Relaxed crystal structures

Ce4Si3 (I-43d), relaxed in r2SCAN+rVV10:
{"group": "I-43d", "cell": {"a": 9.05}, "sites": [["Ce", "16c", 0.0707, 0.0707, 0.0707], ["Si", "12a", 0.375, 0, 0.25]]}

Y4Ge3 (I-43d), relaxed in r2SCAN+rVV10:
{"group": "I-43d", "cell": {"a": 8.816}, "sites": [["Y", "16c", 0.0653, 0.0653, 0.0653], ["Ge", "12a", 0.375, 0, 0.25]]}

Sc4Sn3 (I-43d), relaxed in r2SCAN+rVV10:
{"group": "I-43d", "cell": {"a": 8.716}, "sites": [["Sc", "16c", 0.0734, 0.0734, 0.0734], ["Sn", "12a", 0.375, 0, 0.25]]}

Gd4Si3 (I-43d), relaxed in r2SCAN+rVV10:
{"group": "I-43d", "cell": {"a": 8.837}, "sites": [["Gd", "16c", 0.0673, 0.0673, 0.0673], ["Si", "12a", 0.375, 0, 0.25]]}

Sc4Si3 (I-43d), relaxed in r2SCAN+rVV10:
{"group": "I-43d", "cell": {"a": 8.169}, "sites": [["Sc", "16c", 0.0693, 0.0693, 0.0693], ["Si", "12a", 0.375, 0, 0.25]]}

Th4Al3 (I-43d), relaxed in r2SCAN+rVV10:
{"group": "I-43d", "cell": {"a": 9.216}, "sites": [["Th", "16c", 0.0733, 0.0733, 0.0733], ["Al", "12a", 0.375, 0, 0.25]]}

Ce4Sn3 (I-43d), relaxed in r2SCAN+rVV10:
{"group": "I-43d", "cell": {"a": 9.654}, "sites": [["Ce", "16c", 0.0718, 0.0718, 0.0718], ["Sn", "12a", 0.375, 0, 0.25]]}

Zr3Sb4 (I-43d), relaxed in r2SCAN+rVV10:
{"group": "I-43d", "cell": {"a": 8.73}, "sites": [["Sb", "16c", 0.0785, 0.0785, 0.0785], ["Zr", "12a", 0.375, 0, 0.25]]}

Sc4Pb3 (I-43d), relaxed in r2SCAN:
{"group": "I-43d", "cell": {"a": 8.857}, "sites": [["Sc", "16c", 0.0727, 0.0727, 0.0727], ["Pb", "12a", 0.375, 0, 0.25]]}
